Relaxed structures: InP/Cd0.9375Mg0.0625S0.875Te0.125 on InP(110)

Each layer is strained to the substrate's lattice, and an alloy is one quasirandom cell.

Bulk Cd0.9375Mg0.0625S0.875Te0.125, strained in its (110) plane (15 Cd, 1 Mg, 14 S and 2 Te atoms), relaxed in r2SCAN+rVV10:
32
Lattice="8.3226 0 0 0 11.77 0 0 0 8.4558" pbc="T T T"
Cd 4.172 5.742 0.902
S 2.043 4.364 1.035
S 6.287 4.351 1.034
S 2.054 10.322 1.015
Te 6.261 10.312 1.027
Cd 0.133 0.201 1.053
Cd 4.022 0.164 1.065
Cd 8.32 5.906 1.058
S 0.023 1.522 3.21
S 4.138 1.53 3.214
Cd 2.078 3.021 3.198
Cd 6.245 2.972 3.185
Te 4.132 7.299 3.18
Cd 1.929 8.971 3.165
S 0.056 7.231 3.253
Cd 6.42 8.819 3.341
Cd 4.151 0.013 5.279
Cd 0.007 0.051 5.292
S 1.977 4.414 5.308
S 6.33 4.4 5.309
Mg 0.003 5.853 5.297
S 2.058 10.328 5.314
S 6.261 10.348 5.336
Cd 4.148 5.693 5.416
S 0.036 7.244 7.325
Cd 6.253 8.668 7.251
S 0.023 1.505 7.36
S 4.139 1.515 7.359
Cd 6.26 2.922 7.386
Cd 2.064 2.972 7.372
S 4.118 7.303 7.367
Cd 2.056 8.824 7.388

A superlattice of the two layers (30 Cd, 32 In, 2 Mg, 32 P, 28 S and 4 Te atoms), relaxed in r2SCAN:
128
Lattice="8.3226 0 0 0 11.77 0 0 0 33.5569" pbc="T T T"
P 2.083 4.471 1.01
P 6.235 4.47 0.999
P 2.079 10.33 0.972
P 6.239 10.338 1.006
In 4.158 0.001 1.053
In 4.159 5.905 1.117
In 8.321 5.897 1.05
In 0 11.758 1.092
P 4.159 1.555 3.071
P 8.321 1.558 3.089
In 2.078 3.031 3.094
In 6.241 3.033 3.089
P 8.321 7.449 3.068
P 4.16 7.457 3.114
In 2.078 8.924 3.085
In 6.241 8.924 3.103
In 0 0.089 5.174
In 4.159 0.089 5.164
P 2.079 4.497 5.176
P 6.242 4.496 5.178
In 0 5.97 5.155
In 4.159 5.965 5.177
P 2.078 10.385 5.176
P 6.242 10.389 5.181
P 0.001 1.562 7.249
P 4.16 1.56 7.248
P 0.001 7.437 7.244
P 4.159 7.442 7.247
In 6.243 8.908 7.249
In 2.079 3.031 7.254
In 6.242 3.03 7.262
In 2.079 8.914 7.259
In 0.001 0.09 9.325
In 4.161 0.089 9.332
P 2.08 4.497 9.335
P 6.243 4.497 9.347
In 0 5.972 9.334
In 4.161 5.965 9.317
P 2.079 10.388 9.341
P 6.244 10.394 9.313
P 4.166 1.544 11.426
P 8.319 1.545 11.413
In 2.08 3.009 11.404
In 6.244 3.027 11.433
P 4.166 7.463 11.37
P 8.32 7.451 11.414
In 2.08 8.921 11.428
In 6.245 8.932 11.388
P 2.087 4.528 13.448
In 4.159 5.993 13.435
In 0.004 0.079 13.503
In 4.16 0.094 13.533
P 6.239 4.517 13.51
In 0.006 5.98 13.5
P 2.085 10.381 13.53
P 6.241 10.384 13.482
In 6.249 8.763 15.434
P 0.028 1.572 15.549
In 2.081 3.013 15.468
In 6.25 2.959 15.527
P 4.143 7.381 15.542
P 4.14 1.567 15.607
P 0.019 7.368 15.628
In 2.074 8.847 15.562
Cd 4.176 5.744 17.45
Cd 0.147 0.215 17.646
Cd 4.007 0.171 17.704
S 2.051 4.306 17.666
S 6.281 4.291 17.696
Cd 8.319 5.898 17.692
S 2.053 10.263 17.704
Te 6.262 10.298 17.769
Cd 2.078 2.942 19.849
Te 4.132 7.177 19.83
Cd 1.935 8.855 19.839
S 0.029 1.436 19.881
S 4.135 1.453 19.913
Cd 6.248 2.878 19.851
S 0.059 7.124 19.958
Cd 6.415 8.692 20.028
S 1.983 4.324 21.974
S 6.335 4.317 21.972
Mg 0.012 5.752 21.989
S 2.058 10.237 21.971
S 6.261 10.254 22.005
Cd 0.007 11.734 21.964
Cd 4.15 11.694 21.963
Cd 4.153 5.613 22.096
Cd 6.256 8.591 23.939
S 0.021 1.415 24.038
S 4.141 1.428 24.039
Cd 6.259 2.84 24.049
Cd 2.064 2.885 24.045
S 0.034 7.156 24
Cd 2.055 8.734 24.045
S 4.122 7.218 24.051
S 6.28 4.273 26.149
Cd 4.17 5.676 26.061
S 2.053 10.235 26.124
Cd 0.124 0.109 26.19
Cd 4.025 0.072 26.195
S 2.045 4.285 26.162
Cd 8.317 5.819 26.188
Te 6.259 10.207 26.193
S 0.024 1.452 28.338
S 4.134 1.456 28.331
Cd 6.242 2.896 28.296
Cd 2.079 2.957 28.334
Cd 1.927 8.869 28.258
S 0.056 7.13 28.389
Te 4.124 7.19 28.372
Cd 6.414 8.711 28.515
S 6.337 4.307 30.421
Mg 0.007 5.752 30.424
S 2.047 10.25 30.383
Cd 4.15 11.683 30.367
Cd 0.002 11.751 30.415
S 1.98 4.304 30.476
S 6.265 10.269 30.488
Cd 4.155 5.596 30.629
S 8.318 7.228 32.413
S 4.164 1.396 32.474
S 8.318 1.394 32.538
S 4.154 7.286 32.548
Cd 2.052 8.802 32.507
Cd 2.071 2.898 32.599
Cd 6.25 2.917 32.566
Cd 6.258 8.788 32.578
